Relaxed structures from a DFT study of one Cl2 molecule in amorphous SiO2 of low density

They can include metastable forms, forms that only their symmetry keeps from distorting, and reference structures, such as a clean host or a free molecule. Many lattices were held, and may come from another functional. Learned potentials proposed many of the starting structures, and made any amorphous part.

A cell of the film with one added Cl2 (2 Cl, 72 O and 36 Si atoms), relaxed in r2SCAN+rVV10:
110
Lattice="12.6219 -0.3229 -0.1743 -0.3247 11.9577 0.0603 -0.176 0.0617 12.094" pbc="T T T"
O 9.455 7.752 -0.005
Si 10.421 6.436 0.169
O 2.932 3.043 0.411
Si 9.008 9.178 0.656
O 4.277 0.298 0.775
O 9.65 5.138 0.755
O 8.852 0.614 1.034
O 4.862 4.723 1.028
O 11.663 6.873 1.09
Si 8.232 4.515 1.157
O 0.021 10.104 1.232
Si 1.395 10.944 1.174
Si 5.996 9.139 1.347
O 7.603 9.041 1.454
Si 3.587 3.891 1.614
O 10.076 9.62 1.768
O 2.708 10.21 1.843
O 8.408 3.064 1.863
O 1.468 0.323 2.034
O 5.301 7.874 2.079
O 5.401 10.468 2.082
Si 3.974 11.23 2.113
O 2.513 4.938 2.17
O 7.616 5.634 2.154
Si 8.94 1.595 2.322
Si 11.567 9.729 2.299
Si 12.329 7.03 2.543
O 1.317 7.197 2.644
O 4.038 2.883 2.795
O 10.461 1.732 2.871
O 11.963 8.456 3.188
O 11.716 11.025 3.236
Si 2.264 6.055 3.298
O 4.065 -0.005 3.471
Si 0.771 0.261 3.507
O 11.693 5.943 3.534
O 8.093 0.971 3.557
O 6.134 4.137 3.593
Si 5.038 7.519 3.645
Si 7.115 5.389 3.655
O 3.672 6.667 3.797
O 0.303 1.707 4.003
Si 5.052 3.068 4.037
Si 11.461 2.001 4.111
O 6.309 6.673 4.209
O 11.746 3.557 4.308
O 5.777 1.687 4.411
O 1.418 5.361 4.506
O 4.965 8.863 4.511
O 8.395 4.998 4.562
O 1.442 11.525 4.642
Si 7.036 0.735 4.753
Si -0.194 5.298 4.755
O 6.235 11.154 4.926
Cl 8.547 8.747 4.962
Si 2.989 11.864 4.982
O 4.276 3.582 5.361
O 10.835 1.448 5.526
Cl 9.403 10.451 5.517
Si 5.219 10.058 5.557
O 3.287 1.246 5.822
O 3.767 10.735 5.835
Si 8.431 4.581 6.118
O 12.128 5.437 6.09
O 7.539 1.203 6.238
O 9.673 3.625 6.468
O 7.091 3.76 6.509
Si 3.922 2.539 6.557
Si 10.652 2.38 6.846
O 8.463 5.974 6.923
O 5.797 9.479 6.934
Si 6.87 2.321 7.234
O 12.074 3.05 7.258
O 5.269 2.119 7.385
O 2.87 3.252 7.537
Si 12.3 4.649 7.487
O 10.062 1.593 8.131
O 1.175 5.208 8.189
Si 7.787 6.443 8.307
O 7.515 8.039 8.333
Si 6.12 8.878 8.381
O 11.178 5.2 8.488
O 6.357 5.699 8.501
Si 2.542 4.46 8.561
O 3.735 5.543 8.59
O 7.609 2.286 8.678
O 4.947 7.864 8.888
Si 5.017 6.277 9.214
Si 9.091 2.11 9.341
O 6.241 10.091 9.435
O 8.786 5.976 9.471
Si 10.126 5.099 9.695
O 9.67 3.536 9.906
O 2.353 3.833 10.035
O 9.035 1.011 10.53
O 3.215 1.407 10.545
O 4.078 11.074 10.597
O 5.179 6.025 10.815
Si 5.589 10.554 10.831
O 4.842 3.435 10.896
O 10.859 5.882 10.903
Si 3.288 2.943 10.986
Si 3.426 0.066 11.397
O 6.507 11.749 11.452
Si 8.422 0.019 11.663
Si 5.476 4.7 11.704
O 8.749 10.473 11.678
O 1.636 11.369 11.748
O 5.488 9.292 11.857
O 7.054 4.463 11.975

A cell of the film with one added Cl2 (2 Cl, 72 O and 36 Si atoms), relaxed in r2SCAN+rVV10:
110
Lattice="12.6219 -0.3229 -0.1743 -0.3247 11.9577 0.0603 -0.176 0.0617 12.094" pbc="T T T"
O 9.448 7.762 -0.003
Si 10.415 6.446 0.16
Cl 12.092 2.945 0.263
O 2.941 3.034 0.405
Si 9 9.186 0.659
O 4.267 0.295 0.77
O 9.655 5.145 0.755
O 8.843 0.613 1.037
O 4.871 4.714 1.018
O 11.666 6.869 1.076
Si 8.237 4.513 1.154
O 0.006 10.111 1.228
Si 1.382 10.949 1.173
Si 5.989 9.132 1.343
O 7.597 9.045 1.46
Si 3.593 3.885 1.606
O 10.066 9.623 1.776
O 2.694 10.21 1.839
O 8.422 3.066 1.862
O 1.457 0.32 2.043
O 7.614 5.631 2.148
O 5.296 7.866 2.074
O 5.388 10.461 2.073
Si 3.964 11.226 2.107
O 2.523 4.939 2.158
Si 8.941 1.593 2.325
Si 11.56 9.727 2.301
Si 12.33 7.024 2.531
O 1.317 7.191 2.632
O 4.04 2.879 2.789
O 10.456 1.711 2.886
O 11.959 8.447 3.177
Si 2.265 6.051 3.289
O 11.711 11.01 3.257
O 4.063 -0.008 3.465
Si 0.765 0.253 3.519
O 11.695 5.934 3.521
O 8.086 0.974 3.559
O 6.146 4.12 3.585
Si 5.037 7.513 3.642
Si 7.115 5.385 3.65
O 3.664 6.673 3.799
O 0.3 1.697 4.017
Si 5.053 3.065 4.032
Si 11.457 1.993 4.12
O 6.297 6.658 4.205
O 11.744 3.553 4.294
O 5.765 1.677 4.415
O 1.418 5.351 4.492
O 4.975 8.864 4.502
O 8.398 4.991 4.553
O 1.445 11.517 4.645
Si -0.193 5.29 4.746
Si 7.031 0.735 4.754
O 6.264 11.142 4.926
Si 2.991 11.868 4.978
O 4.275 3.587 5.351
O 10.831 1.455 5.535
Si 5.227 10.058 5.55
O 3.282 1.252 5.814
O 3.782 10.747 5.831
Si 8.431 4.583 6.11
O 12.134 5.43 6.082
O 7.528 1.202 6.241
Si 3.916 2.548 6.548
O 9.671 3.63 6.474
O 7.09 3.762 6.5
Si 10.647 2.381 6.853
O 8.46 5.981 6.908
O 5.803 9.47 6.924
Si 6.863 2.328 7.231
O 12.069 3.05 7.266
O 5.26 2.132 7.381
O 2.859 3.261 7.523
Si 12.295 4.65 7.486
O 10.052 1.596 8.138
O 1.166 5.212 8.199
Si 7.78 6.444 8.291
O 7.512 8.041 8.324
Si 6.116 8.876 8.377
O 11.169 5.208 8.479
O 6.349 5.701 8.479
Si 2.537 4.463 8.557
O 3.729 5.547 8.581
O 7.599 2.295 8.675
O 4.945 7.864 8.889
Si 5.015 6.273 9.204
Si 9.08 2.119 9.343
O 6.235 10.091 9.429
O 8.773 5.978 9.46
Si 10.116 5.106 9.685
O 9.656 3.547 9.9
O 2.364 3.83 10.029
O 9.01 1.022 10.532
O 3.216 1.397 10.534
O 4.069 11.06 10.598
O 5.185 6.011 10.802
Si 5.584 10.547 10.829
O 4.85 3.419 10.89
O 10.844 5.904 10.887
Si 3.293 2.934 10.979
Cl 12.395 1.478 11.193
Si 3.421 0.06 11.393
O 6.497 11.743 11.455
Si 8.411 0.024 11.665
Si 5.483 4.688 11.695
O 8.744 10.479 11.681
O 1.628 11.365 11.744
O 5.49 9.281 11.851
O 7.062 4.455 11.968

A cell of the film with one added Cl2 (2 Cl, 72 O and 36 Si atoms), relaxed in r2SCAN+rVV10:
110
Lattice="12.6219 -0.3229 -0.1743 -0.3247 11.9577 0.0603 -0.176 0.0617 12.094" pbc="T T T"
O 9.458 7.758 -0.016
Si 10.42 6.436 0.149
O 2.916 3.054 0.41
Si 9.001 9.181 0.644
O 9.644 5.14 0.732
O 4.259 0.298 0.776
O 8.843 0.613 1.027
O 4.858 4.726 1.017
Si 8.232 4.511 1.148
O 11.669 6.863 1.065
O 0.018 10.076 1.248
Si 1.389 10.921 1.184
Si 5.991 9.141 1.329
O 7.598 9.034 1.445
Si 3.58 3.901 1.608
O 10.065 9.633 1.758
O 2.71 10.198 1.849
O 8.419 3.065 1.861
O 1.452 0.294 2.049
O 7.616 5.632 2.142
O 5.283 7.879 2.056
O 5.402 10.473 2.065
Si 3.97 11.227 2.111
O 2.515 4.963 2.156
Si 8.948 1.594 2.315
Si 11.553 9.711 2.305
Si 12.319 7.014 2.525
O 1.311 7.211 2.647
O 4.028 2.894 2.792
O 10.472 1.722 2.855
O 11.917 8.423 3.184
Si 2.262 6.069 3.295
O 11.71 10.988 3.268
O 4.066 -0.011 3.471
Si 0.765 0.231 3.526
O 11.693 5.909 3.501
O 8.107 0.97 3.557
O 6.132 4.14 3.583
Si 7.111 5.397 3.644
Si 5.035 7.53 3.628
O 3.664 6.689 3.796
O 0.298 1.677 4.018
Si 5.051 3.071 4.028
Si 11.46 1.988 4.108
O 6.299 6.679 4.187
O 11.765 3.541 4.298
O 5.778 1.685 4.39
O 1.423 5.363 4.499
O 4.977 8.883 4.483
O 8.387 5.002 4.554
Si 7.04 0.744 4.746
Si -0.19 5.287 4.74
O 1.449 11.504 4.654
O 6.27 11.152 4.929
Si 2.994 11.863 4.984
O 4.279 3.581 5.355
O 10.813 1.458 5.516
Si 5.235 10.061 5.546
O 3.284 1.249 5.818
O 3.79 10.747 5.84
Si 8.421 4.594 6.112
O 12.123 5.437 6.07
O 7.534 1.217 6.231
O 9.662 3.637 6.468
O 7.082 3.772 6.507
Si 3.919 2.544 6.553
Si 10.637 2.385 6.836
O 8.449 5.991 6.912
O 5.816 9.452 6.91
Si 6.865 2.332 7.23
O 12.06 3.054 7.25
O 5.264 2.123 7.381
O 2.869 3.261 7.532
Si 12.289 4.653 7.471
O 10.05 1.595 8.122
O 1.163 5.208 8.176
Si 7.773 6.446 8.301
O 7.509 8.043 8.348
Si 6.111 8.879 8.376
O 11.165 5.215 8.465
O 6.339 5.709 8.484
Si 2.53 4.465 8.558
O 3.719 5.552 8.598
O 7.602 2.295 8.675
O 4.936 7.873 8.89
Si 5.005 6.284 9.213
Si 9.087 2.115 9.334
O 6.218 10.109 9.411
O 8.77 5.966 9.463
Si 10.12 5.102 9.677
O 9.675 3.538 9.895
Cl 1.062 8.329 9.922
O 2.335 3.831 10.028
O 9.029 1.017 10.524
O 3.185 1.406 10.552
O 4.061 11.079 10.595
O 5.194 6.021 10.809
Si 5.575 10.564 10.816
O 4.824 3.43 10.89
O 10.856 5.888 10.881
Si 3.268 2.945 10.985
Si 3.405 0.064 11.4
Cl 2.185 7.664 11.414
O 6.497 11.758 11.436
Si 8.412 0.024 11.653
Si 5.473 4.69 11.695
O 8.735 10.475 11.667
O 5.491 9.298 11.838
O 1.621 11.356 11.757
O 7.048 4.44 11.971

A cell of the film with one added Cl2 (2 Cl, 72 O and 36 Si atoms), relaxed in r2SCAN+rVV10:
110
Lattice="12.6219 -0.3229 -0.1743 -0.3247 11.9577 0.0603 -0.176 0.0617 12.094" pbc="T T T"
O 9.429 7.745 0.001
Si 10.404 6.435 0.177
O 2.957 3.011 0.413
Si 8.996 9.17 0.674
O 4.274 0.295 0.76
O 9.65 5.134 0.777
O 8.827 0.618 1.036
O 4.871 4.707 1.032
O 11.639 6.893 1.097
Si 8.225 4.519 1.17
O -0.008 10.143 1.2
Si 1.373 10.975 1.154
Si 5.985 9.125 1.345
O 7.592 9.041 1.475
Si 3.598 3.868 1.617
O 10.07 9.584 1.795
O 2.675 10.23 1.833
O 8.385 3.066 1.873
O 1.442 0.352 2.014
O 5.287 7.861 2.073
O 5.377 10.455 2.067
Si 3.958 11.23 2.099
O 2.518 4.912 2.164
O 7.607 5.643 2.161
Si 8.926 1.598 2.325
Si 11.57 9.743 2.29
Si 12.34 7.036 2.534
O 1.316 7.158 2.59
O 4.047 2.87 2.806
O 10.45 1.742 2.857
O 12.03 8.483 3.173
O 11.707 11.036 3.237
Si 2.257 6.035 3.283
O 4.066 0.005 3.453
Si 0.756 0.293 3.492
O 8.096 0.965 3.568
O 6.142 4.13 3.594
O 11.693 5.988 3.558
Si 5.02 7.515 3.643
Si 7.107 5.398 3.663
O 3.656 6.661 3.789
O 0.284 1.737 3.985
Si 5.06 3.068 4.047
Si 11.441 2.026 4.102
O 6.285 6.67 4.215
O 11.711 3.587 4.287
O 5.776 1.68 4.424
O 1.406 5.34 4.486
O 4.948 8.874 4.491
O 8.389 5.002 4.566
O 1.439 11.572 4.62
Si 7.035 0.729 4.762
Si -0.202 5.311 4.757
O 6.263 11.137 4.928
Si 2.988 11.892 4.964
O 4.289 3.595 5.369
O 10.822 1.469 5.513
Si 5.211 10.059 5.545
Cl 1.242 8.577 5.631
O 3.282 1.27 5.809
O 3.78 10.776 5.822
Si 8.426 4.582 6.12
O 12.135 5.425 6.101
O 7.533 1.193 6.249
O 9.669 3.633 6.479
O 7.09 3.755 6.512
Si 3.923 2.551 6.559
Si 10.643 2.379 6.845
O 8.453 5.976 6.924
O 5.791 9.46 6.915
Cl 2.56 7.967 6.984
Si 6.866 2.318 7.24
O 12.067 3.041 7.264
O 5.264 2.12 7.389
O 2.868 3.257 7.54
Si 12.293 4.638 7.498
O 10.051 1.592 8.131
O 1.16 5.191 8.222
Si 7.779 6.435 8.31
O 7.5 8.03 8.331
Si 6.106 8.868 8.368
O 11.169 5.195 8.495
O 6.35 5.687 8.509
Si 2.534 4.452 8.576
O 3.726 5.537 8.614
O 7.601 2.283 8.686
O 4.932 7.851 8.878
Si 5.015 6.266 9.226
Si 9.085 2.106 9.345
O 6.225 10.081 9.42
O 8.777 5.971 9.476
Si 10.117 5.094 9.702
O 9.663 3.531 9.915
O 2.356 3.819 10.048
O 9.031 1.003 10.532
O 3.248 1.401 10.522
O 4.068 11.046 10.597
O 5.182 6.032 10.828
Si 5.585 10.537 10.825
O 4.855 3.44 10.888
O 10.844 5.879 10.913
Si 3.307 2.932 10.985
Si 3.428 0.061 11.382
O 6.502 11.735 11.44
Si 8.413 0.015 11.667
Si 5.482 4.701 11.709
O 8.749 10.471 11.704
O 1.625 11.392 11.729
O 5.5 9.273 11.849
O 7.061 4.471 11.976

A cell of the film with one added Cl2 (2 Cl, 72 O and 36 Si atoms), relaxed in r2SCAN+rVV10:
110
Lattice="12.6219 -0.3229 -0.1743 -0.3247 11.9577 0.0603 -0.176 0.0617 12.094" pbc="T T T"
O 9.442 7.733 -0.013
Si 10.4 6.411 0.159
O 2.872 3.056 0.421
O 9.618 5.114 0.731
Si 8.991 9.155 0.65
O 4.239 0.274 0.797
O 8.838 0.589 1.032
O 4.83 4.705 1.034
O 11.642 6.844 1.082
Si 8.211 4.481 1.157
Si 1.378 10.881 1.209
Si 5.976 9.115 1.332
O 0.002 10.048 1.272
O 7.583 9.012 1.442
Si 3.559 3.874 1.63
O 10.049 9.602 1.772
O 8.406 3.038 1.875
O 2.701 10.168 1.877
O 1.441 0.264 2.06
O 5.275 7.853 2.062
O 5.395 10.45 2.071
Si 3.962 11.198 2.13
O 2.495 4.909 2.22
O 7.598 5.604 2.151
Si 8.943 1.567 2.323
Si 11.535 9.683 2.326
Si 12.3 6.989 2.538
O 1.291 7.18 2.646
O 4.029 2.845 2.788
O 10.469 1.702 2.86
O 11.901 8.396 3.206
Si 2.244 6.053 3.319
O 11.695 10.963 3.284
O 4.064 -0.041 3.49
Si 0.754 0.201 3.539
O 11.671 5.881 3.509
O 8.108 0.936 3.565
O 6.11 4.118 3.593
Si 5.024 7.508 3.632
Si 7.094 5.372 3.653
O 3.647 6.68 3.806
O 0.294 1.649 4.029
Si 5.042 3.036 4.031
Si 11.456 1.965 4.114
O 6.285 6.655 4.196
O 11.771 3.515 4.305
O 5.781 1.659 4.397
O 1.404 5.375 4.538
O 4.973 8.865 4.482
O 8.372 4.975 4.561
O 1.44 11.467 4.661
Si 7.041 0.715 4.756
Si -0.21 5.271 4.756
O 6.264 11.127 4.947
Si 2.984 11.822 4.998
O 4.263 3.539 5.358
O 10.803 1.434 5.519
Si 5.23 10.032 5.557
O 3.277 1.207 5.83
O 3.782 10.709 5.855
Si 8.414 4.569 6.119
O 12.081 5.414 6.083
O 7.54 1.193 6.238
O 9.655 3.614 6.475
O 7.075 3.746 6.517
Si 3.915 2.501 6.559
Si 10.63 2.36 6.841
O 8.445 5.967 6.918
O 5.81 9.411 6.915
Si 6.864 2.305 7.237
O 12.056 3.025 7.25
O 5.264 2.085 7.382
O 2.864 3.206 7.544
Si 12.286 4.623 7.474
O 10.046 1.572 8.129
O 1.174 5.178 8.14
Si 7.775 6.417 8.313
O 7.502 8.013 8.365
Si 6.1 8.841 8.383
O 11.185 5.175 8.496
O 6.347 5.67 8.502
Si 2.526 4.424 8.552
O 3.733 5.489 8.596
O 7.598 2.27 8.683
O 4.927 7.827 8.889
Si 5.005 6.239 9.218
Si 9.083 2.089 9.342
O 6.194 10.076 9.415
O 8.78 5.941 9.467
Si 10.124 5.072 9.694
O 9.669 3.51 9.91
O 2.3 3.791 10.023
O 9.026 0.99 10.53
O 3.141 1.38 10.585
O 4.054 11.074 10.605
O 5.181 5.99 10.817
Si 5.565 10.54 10.822
O 4.787 3.405 10.91
O 10.851 5.861 10.899
Si 3.232 2.922 11.001
Cl 1.741 8.413 11.139
Cl 1.698 6.434 11.28
Si 3.393 0.039 11.422
O 6.494 11.729 11.44
Si 8.409 -0.002 11.66
Si 5.444 4.664 11.713
O 8.735 10.451 11.674
O 5.467 9.276 11.844
O 1.618 11.3 11.774
O 7.018 4.4 11.988

A cell of the film with one added Cl2 (2 Cl, 72 O and 36 Si atoms), relaxed in r2SCAN+rVV10:
110
Lattice="12.6219 -0.3229 -0.1743 -0.3247 11.9577 0.0603 -0.176 0.0617 12.094" pbc="T T T"
O 9.373 7.778 0.041
Cl 0.323 4.448 0.054
Si 10.37 6.485 0.162
O 3.019 3.034 0.353
O 9.675 5.143 0.745
Si 8.985 9.21 0.715
O 4.288 0.306 0.778
O 8.838 0.638 1.046
O 4.907 4.737 0.978
Si 8.252 4.525 1.144
O 11.623 6.921 1.071
O -0.001 10.16 1.206
Si 1.375 10.998 1.171
Si 5.998 9.137 1.381
Si 3.666 3.863 1.574
O 7.601 9.094 1.551
O 10.085 9.61 1.81
O 2.678 10.24 1.833
O 8.427 3.084 1.867
O 1.45 0.355 2.06
O 7.627 5.656 2.125
O 5.3 7.865 2.094
O 5.371 10.46 2.093
Si 3.958 11.241 2.114
O 2.612 4.867 2.233
Si 8.957 1.617 2.332
Si 11.588 9.733 2.304
Si 12.344 7.018 2.506
O 1.321 7.113 2.568
O 4.147 2.812 2.703
O 10.488 1.744 2.855
O 12.053 8.459 3.157
Si 2.28 6.023 3.295
O 11.721 11.011 3.272
O 4.061 0.01 3.468
Si 0.768 0.264 3.541
O 6.196 4.097 3.543
O 11.694 5.96 3.521
O 8.139 0.992 3.588
Si 7.132 5.385 3.625
Si 5.039 7.51 3.661
O 3.648 6.705 3.818
O 0.298 1.704 4.05
Si 5.104 3.037 3.979
Si 11.457 2.017 4.122
O 6.289 6.628 4.206
O 11.743 3.575 4.298
O 5.8 1.66 4.412
O 8.424 4.994 4.519
O 1.412 5.365 4.504
O 5.011 8.858 4.528
O 1.454 11.525 4.659
Si 7.07 0.735 4.77
Si -0.2 5.314 4.75
O 6.303 11.141 4.928
Si 3.001 11.88 4.984
O 4.292 3.584 5.267
O 10.799 1.484 5.524
Si 5.252 10.07 5.556
O 3.293 1.267 5.814
O 3.806 10.761 5.825
Si 8.435 4.608 6.082
O 12.122 5.448 6.088
O 7.535 1.211 6.264
Si 3.928 2.588 6.498
O 9.671 3.667 6.484
O 7.099 3.779 6.472
O 8.428 6.025 6.85
Si 10.63 2.401 6.852
O 5.82 9.509 6.943
Si 6.865 2.359 7.228
O 12.056 3.062 7.263
O 5.258 2.185 7.361
O 2.866 3.354 7.422
Si 12.27 4.662 7.491
O 10.035 1.621 8.14
O 1.135 5.216 8.222
Si 7.729 6.445 8.237
O 7.501 8.045 8.332
O 6.274 5.736 8.379
Si 6.118 8.901 8.391
Si 2.522 4.477 8.531
O 11.139 5.217 8.482
O 3.669 5.604 8.63
O 7.594 2.343 8.68
O 4.925 7.909 8.892
Si 4.99 6.314 9.186
Si 9.071 2.14 9.354
O 8.676 5.894 9.402
O 6.255 10.104 9.453
Si 10.066 5.123 9.673
O 9.674 3.549 9.941
O 2.388 3.726 9.946
O 9 1.028 10.534
O 3.336 1.378 10.508
O 4.065 10.993 10.647
O 4.896 3.469 10.822
O 10.73 6.03 10.831
O 5.241 6.053 10.775
Si 3.364 2.922 10.924
Si 5.6 10.533 10.859
Si 3.449 0.058 11.402
O 6.486 11.756 11.473
Cl 1.212 6.074 11.568
Si 8.401 0.04 11.68
Si 5.523 4.72 11.656
O 8.733 10.496 11.727
O 1.625 11.44 11.75
O 7.095 4.465 11.946
O 5.55 9.265 11.879

A cell of the film with one added Cl2 (2 Cl, 72 O and 36 Si atoms), relaxed in r2SCAN+rVV10:
110
Lattice="12.0063 -0.0987 -0.417 -0.0958 12.1549 0.129 -0.4126 0.1279 12.502" pbc="T T T"
O 10.19 1.207 -0.219
O 7.907 2.516 -0.086
Si 7.568 4.075 -0.044
O 1.876 4.349 0.017
Si 10.813 10.12 0.098
O 11.818 11.398 0.121
O 8.902 4.935 0.346
O 1.634 7.012 0.29
O 11.702 8.782 0.274
O 7.888 12.046 0.275
O 0.762 1.866 0.494
Si 0.588 3.477 0.503
Si 1.283 8.534 0.713
O 7.231 9.527 0.696
Si 7.119 7.916 0.772
O 6.449 4.309 1.106
O 9.686 10.312 1.245
Si 8.118 10.765 1.251
O 8.505 7.332 1.4
Si 9.108 5.854 1.678
O 5.863 7.525 1.722
O 0.2 3.987 1.968
O 10.659 5.964 2.083
O 1.807 8.69 2.234
Si 6.724 4.463 2.692
O 8.216 5.133 2.844
O 7.692 11.127 2.783
Si -0.025 5.232 2.958
O 1.241 6.229 3.027
Si 5.292 7.023 3.159
O 3.709 7.218 3.248
O 5.592 5.431 3.303
Si 2.142 7.545 3.338
O 6.727 2.992 3.358
O 8.559 1.085 4.011
O 11.746 4.458 3.978
Si 8.332 11.608 4.201
O 6.029 7.858 4.354
O 9.693 10.732 4.393
Si 7.529 2.242 4.539
O 8.653 8.248 4.492
O 11.301 8.586 4.675
O 1.799 8.079 4.825
Si 9.859 9.233 5.005
Si 7.352 7.578 5.24
O 8.313 3.374 5.359
Si 11.4 5.01 5.445
O 7.391 5.963 5.387
O 6.444 1.518 5.508
O 9.864 5.455 5.521
O 7.446 11.324 5.554
Si 0.546 7.971 5.844
Si 8.431 4.863 5.943
O 0.283 6.412 6.177
Si 6.513 0.098 6.291
Cl 4.655 3.496 6.312
O 4.987 11.51 6.299
O 11.624 3.813 6.476
O 9.767 9.324 6.623
Cl 3.529 5.052 6.836
O 7.395 8.201 6.756
O 3.266 9.578 7.116
O 2.559 12.134 7.191
O 0.875 8.658 7.275
Si 3.801 11.086 7.29
O 8.222 4.739 7.547
Si 8.813 8.421 7.556
O 6.925 0.433 7.838
O 1.363 2.214 7.829
O 9.513 6.982 7.838
O 10.803 1.682 7.887
Si -0.063 2.937 8.104
Si 2.22 8.859 8.14
Si 1.858 0.737 8.254
Si 8.758 5.794 8.647
O 2.84 7.449 8.66
Si 11.131 0.375 8.809
O 4.417 11.128 8.786
O 0.432 12.034 8.778
O 9.814 11.483 8.911
O 8.67 9.102 8.985
Si 6.96 0.346 9.471
O 2.908 0.895 9.494
O 0.006 3.783 9.47
O 7.616 6.514 9.512
O 1.966 9.751 9.494
O 9.748 5.001 9.613
O 5.06 6.549 9.78
Si 8.89 10.462 9.781
O 7.383 11.015 9.978
Si 4.041 12.082 10.041
Si 11.203 4.595 10.104
Si 3.595 7.113 10.063
O 5.529 0.699 10.18
O 11.442 0.857 10.318
O 8.027 1.294 10.266
Si 6.435 6.323 10.581
O 0.126 5.993 10.785
O 2.775 6.019 10.912
O 3.673 8.469 10.964
Si 2.684 9.753 10.977
O 6.536 4.784 11.091
O 9.614 10.184 11.186
O 3.534 11.111 11.23
O 11.005 3.818 11.509
Si 1.422 5.918 11.763
O 6.522 7.383 11.805
Si 11.284 0.868 11.919
Si 8.214 1.313 11.898
O 1.605 9.649 12.166

A cell of the film with one added Cl2 (2 Cl, 72 O and 36 Si atoms), relaxed in r2SCAN+rVV10:
110
Lattice="12.0063 -0.0987 -0.417 -0.0958 12.1549 0.129 -0.4126 0.1279 12.502" pbc="T T T"
O 10.204 1.191 -0.226
O 7.939 2.525 -0.079
Si 7.596 4.081 -0.038
O 1.872 4.349 0.008
Si 10.815 10.12 0.108
O 11.833 11.387 0.113
O 1.633 7.012 0.301
O 11.697 8.776 0.286
O 7.892 12.055 0.289
O 8.927 4.945 0.356
O 0.776 1.858 0.496
Si 0.592 3.467 0.497
Si 1.278 8.535 0.716
O 7.243 9.535 0.701
Si 7.136 7.925 0.773
O 6.473 4.312 1.109
O 9.696 10.326 1.26
Si 8.126 10.773 1.264
O 8.525 7.346 1.4
Si 9.124 5.869 1.685
O 5.882 7.529 1.723
O 0.2 3.988 1.958
O 10.676 5.977 2.092
O 1.806 8.693 2.238
Si 6.742 4.469 2.696
O 7.699 11.128 2.795
O 8.229 5.153 2.85
Si -0.015 5.229 2.953
O 1.257 6.219 3.034
Si 5.304 7.026 3.156
O 3.719 7.225 3.24
O 5.601 5.433 3.299
Si 2.15 7.543 3.336
O 6.747 3.003 3.368
Cl 0.983 11.449 3.918
O 8.573 1.087 4.015
O 11.747 4.435 3.966
Cl 0.341 1.098 4.175
Si 8.343 11.61 4.212
O 6.034 7.854 4.361
O 9.699 10.726 4.403
Si 7.546 2.245 4.55
O 8.657 8.246 4.493
O 11.299 8.558 4.678
O 1.805 8.087 4.819
Si 9.867 9.226 5.009
Si 7.36 7.575 5.243
O 8.349 3.38 5.352
Si 11.407 5.001 5.432
O 7.399 5.958 5.392
O 6.467 1.537 5.526
O 9.881 5.478 5.512
O 7.453 11.332 5.564
Si 0.555 7.956 5.841
Si 8.455 4.868 5.939
O 0.314 6.387 6.154
Si 6.518 0.114 6.295
O 4.989 11.528 6.296
O 11.605 3.788 6.45
O 9.778 9.316 6.627
O 7.406 8.194 6.761
O 3.246 9.606 7.098
O 2.564 12.17 7.183
O 0.878 8.635 7.276
Si 3.794 11.108 7.278
O 8.249 4.736 7.543
Si 8.823 8.418 7.563
O 6.924 0.43 7.849
O 10.791 1.678 7.895
O 1.351 2.231 7.854
O 9.524 6.98 7.854
Si -0.087 2.94 8.103
Si 2.225 8.862 8.13
Si 1.852 0.749 8.254
O 2.876 7.465 8.645
Si 8.751 5.796 8.653
Si 11.134 0.37 8.811
O 4.403 11.133 8.779
O 0.429 12.033 8.762
O 9.817 11.479 8.928
O 8.674 9.101 8.99
O -0.037 3.82 9.447
Si 6.956 0.34 9.479
O 2.899 0.899 9.498
O 7.588 6.524 9.483
O 1.959 9.744 9.491
O 9.707 5.01 9.659
O 5.048 6.532 9.812
Si 8.889 10.458 9.793
O 7.381 11.01 9.988
Si 4.032 12.081 10.04
Si 11.173 4.6 10.115
Si 3.587 7.118 10.064
O 5.523 0.691 10.186
O 11.467 0.854 10.315
O 8.021 1.291 10.274
Si 6.439 6.326 10.587
O 0.088 6 10.809
O 2.738 6.028 10.888
O 3.663 8.467 10.975
Si 2.673 9.752 10.976
O 6.566 4.79 11.096
O 9.607 10.177 11.201
O 3.522 11.109 11.227
O 11.004 3.792 11.505
Si 1.402 5.923 11.763
O 6.543 7.39 11.805
Si 11.3 0.859 11.917
Si 8.226 1.312 11.903
O 1.593 9.648 12.164
